Relaxed structures: Pnnm NiSb2(101) on F-43m AlSb(100)

1 cell of NiSb2(101) on 2 of AlSb(100), with [10-1] along [001]; the film is strained by −2.1% and −4.4% in the plane and +2.6% along its normal. The learned potential PET-MAD placed the film on the substrate, for up to three pairs of terminations. DFT then relaxed up to 6 Å on each side of the interface, with the rest of the substrate held and the rest of the film rigid, and the same atoms of each slab alone.

The interface (16 Al, 8 Ni and 32 Sb atoms), relaxed in r2SCAN+rVV10:
56
Lattice="4.3594 4.3594 0 -4.3594 4.3594 0 0 0 50.4" pbc="T T F"
Sb -1.899 4.371 7.65
Sb 1.915 4.372 7.644
Al 0.007 0.039 8.382
Al -2.176 2.189 9.23
Al -2.163 6.553 9.23
Sb 0.01 2.143 10.822
Sb 0.01 6.577 10.828
Al 0 0 12.36
Al 0 4.359 12.36
Sb -2.18 4.359 13.901
Sb 2.18 4.359 13.901
Al -2.18 2.18 15.443
Al 2.18 2.18 15.443
Sb 0 2.18 16.984
Sb 0 6.539 16.984
Al 0 0 18.525
Al 0 4.359 18.525
Sb -2.18 4.359 20.067
Sb 2.18 4.359 20.067
Al -2.18 2.18 21.608
Al 2.18 2.18 21.608
Sb 0 2.18 23.149
Sb 0 6.539 23.149
Al 0 0 24.69
Al 0 4.359 24.69
Sb -2.178 4.406 26.248
Sb 2.17 4.37 26.205
Al 2.157 6.545 27.728
Al 2.064 2.247 27.801
Sb -0.086 1.841 29.312
Sb -0.03 6.356 29.252
Al -0.476 4.127 30.668
Sb 0.261 7.941 31.646
Sb 1.579 2.264 31.964
Ni -1.895 4.402 32.539
Ni 2.461 4.389 32.635
Sb 0.313 5.488 33.199
Sb -0.954 2.225 33.256
Sb -2.588 4.93 34.93
Sb 2.993 3.688 34.963
Ni -0.392 1.548 35.687
Ni -0.379 5.901 35.679
Sb 0.578 3.745 36.44
Sb 1.811 6.882 36.447
Sb 0.186 0.897 38.079
Sb -1.045 6.489 38.075
Ni 1.156 3.083 38.839
Ni 1.14 7.457 38.841
Sb -1.013 4.05 39.518
Sb 2.106 5.287 39.521
Sb 1.633 2.41 41.342
Sb 0.473 7.931 41.345
Ni -1.641 4.58 41.812
Ni 2.643 4.653 41.813
Sb -0.844 2.425 42.765
Sb 0.488 5.45 42.764

The strained slab of Pnnm NiSb2(101) alone (8 Ni and 16 Sb atoms), relaxed in r2SCAN+rVV10:
24
Lattice="4.3594 4.3594 0 -4.3594 4.3594 0 0 0 25.6" pbc="T T F"
Sb 1.584 2.287 7.411
Sb 0.32 7.911 7.41
Ni 2.498 4.392 8.255
Ni -1.935 4.465 8.256
Sb -0.907 2.268 8.735
Sb 0.3 5.421 8.734
Sb 3.022 3.716 10.528
Sb -2.611 4.989 10.53
Ni -0.419 1.575 11.225
Ni -0.393 5.908 11.224
Sb 0.567 3.754 11.968
Sb 1.786 6.894 11.97
Sb 0.168 0.906 13.624
Sb -1.063 6.497 13.62
Ni 1.138 3.091 14.385
Ni 1.123 7.465 14.386
Sb -1.031 4.058 15.063
Sb 2.088 5.296 15.067
Sb 1.615 2.418 16.887
Sb 0.455 7.94 16.89
Ni -1.659 4.589 17.357
Ni 2.626 4.662 17.358
Sb -0.862 2.433 18.31
Sb 0.47 5.458 18.309

The interface (16 Al, 8 Ni and 32 Sb atoms), relaxed in r2SCAN+rVV10:
56
Lattice="4.3594 4.3594 0 -4.3594 4.3594 0 0 0 50.4" pbc="T T F"
Sb 2.084 4.363 6.73
Al 2.192 2.814 8.744
Al 2.196 5.917 8.738
Sb 0.013 2.181 10.14
Sb 0.017 6.556 10.133
Al -4.339 4.366 11.696
Al -0.022 4.369 11.684
Sb -2.18 4.359 13.224
Sb 2.18 4.359 13.224
Al -2.18 2.18 14.766
Al 2.18 2.18 14.766
Sb 0 2.18 16.307
Sb 0 6.539 16.307
Al 0 0 17.848
Al 0 4.359 17.848
Sb -2.18 4.359 19.389
Sb 2.18 4.359 19.389
Al -2.18 2.18 20.931
Al 2.18 2.18 20.931
Sb 0 2.18 22.472
Sb 0 6.539 22.472
Al 0 0 24.013
Al 0 4.359 24.013
Sb -2.18 4.359 25.555
Sb 2.18 4.359 25.555
Al -2.155 2.202 27.117
Al 2.155 2.155 27.061
Sb -0.04 6.518 28.579
Sb 0.044 2.192 28.677
Al 4.192 4.307 30.145
Al 0.224 4.424 30.214
Sb -2.152 3.963 31.313
Sb 2.258 4.727 32.061
Sb 0.878 1.868 32.776
Ni -1.472 2.652 33.352
Ni -1.386 7.122 33.588
Sb -0.412 4.907 34.167
Sb -3.567 3.741 34.251
Sb -0.91 2.071 35.791
Sb 2.239 3.318 35.886
Ni -4.283 4.289 36.634
Ni 0.066 4.273 36.592
Sb 1.06 6.473 37.348
Sb -2.079 5.257 37.355
Sb 0.654 3.627 39.003
Sb 3.783 4.859 38.999
Ni -2.75 5.827 39.765
Ni 1.624 5.812 39.763
Sb -1.785 3.657 40.445
Sb -0.545 6.779 40.441
Sb 0.942 1.942 42.269
Sb 2.102 5.139 42.265
Ni -1.247 3.023 42.737
Ni -1.172 7.31 42.735
Sb -3.402 3.82 43.688
Sb -0.375 5.154 43.689
